Relaxed crystal structures

Lu2ScNiC4 (Immm), relaxed in r2SCAN:
{"group": "Immm", "cell": {"a": 3.535, "b": 4.445, "c": 12.187}, "sites": [["Lu", "4i", 0, 0, 0.3156], ["Sc", "2b", 0, 0.5, 0.5], ["Ni", "2d", 0.5, 0, 0.5], ["C", "8l", 0, 0.1641, 0.1209]]}

Y2ScRuC4 (Immm), relaxed in r2SCAN:
{"group": "Immm", "cell": {"a": 3.543, "b": 4.59, "c": 12.953}, "sites": [["Y", "4i", 0, 0, 0.3153], ["Sc", "2b", 0, 0.5, 0.5], ["Ru", "2d", 0.5, 0, 0.5], ["C", "8l", 0, 0.1542, 0.1208]]}

Y2ScOsC4 (Immm), relaxed in r2SCAN:
{"group": "Immm", "cell": {"a": 3.575, "b": 4.555, "c": 12.934}, "sites": [["Y", "4i", 0, 0, 0.3142], ["Sc", "2b", 0, 0.5, 0.5], ["Os", "2d", 0.5, 0, 0.5], ["C", "8l", 0, 0.1568, 0.1196]]}

Sc3CuC4 (Immm), relaxed in r2SCAN:
{"group": "Immm", "cell": {"a": 3.388, "b": 4.466, "c": 12.116}, "sites": [["Sc", "4i", 0, 0, 0.3141], ["Sc", "2b", 0, 0.5, 0.5], ["Cu", "2d", 0.5, 0, 0.5], ["C", "8l", 0, 0.158, 0.1298]]}

Sc3NiC4 (Immm), relaxed in BEEF-vdW:
{"group": "Immm", "cell": {"a": 3.44, "b": 4.388, "c": 11.933}, "sites": [["Sc", "4i", 0, 0, 0.3133], ["Sc", "2b", 0, 0.5, 0.5], ["Ni", "2d", 0.5, 0, 0.5], ["C", "8l", 0, 0.1651, 0.1252]]}

YSc2OsC4 (Immm), relaxed in BEEF-vdW:
{"group": "Immm", "cell": {"a": 3.563, "b": 4.482, "c": 12.517}, "sites": [["Sc", "4i", 0, 0, 0.3084], ["Y", "2b", 0, 0.5, 0.5], ["Os", "2d", 0.5, 0, 0.5], ["C", "8l", 0, 0.163, 0.132]]}

Lu2ScRuC4 (Immm), relaxed in r2SCAN:
{"group": "Immm", "cell": {"a": 3.426, "b": 4.56, "c": 12.706}, "sites": [["Lu", "4i", 0, 0, 0.3135], ["Sc", "2b", 0, 0.5, 0.5], ["Ru", "2d", 0.5, 0, 0.5], ["C", "8l", 0, 0.1566, 0.1256]]}

Lu2ScOsC4 (Immm), relaxed in BEEF-vdW:
{"group": "Immm", "cell": {"a": 3.473, "b": 4.545, "c": 12.811}, "sites": [["Lu", "4i", 0, 0, 0.3124], ["Sc", "2b", 0, 0.5, 0.5], ["Os", "2d", 0.5, 0, 0.5], ["C", "8l", 0, 0.1587, 0.1234]]}

Y2ScIrC4 (Immm), relaxed in r2SCAN:
{"group": "Immm", "cell": {"a": 3.652, "b": 4.521, "c": 12.805}, "sites": [["Y", "4i", 0, 0, 0.3138], ["Sc", "2b", 0, 0.5, 0.5], ["Ir", "2d", 0.5, 0, 0.5], ["C", "8l", 0, 0.1587, 0.1195]]}
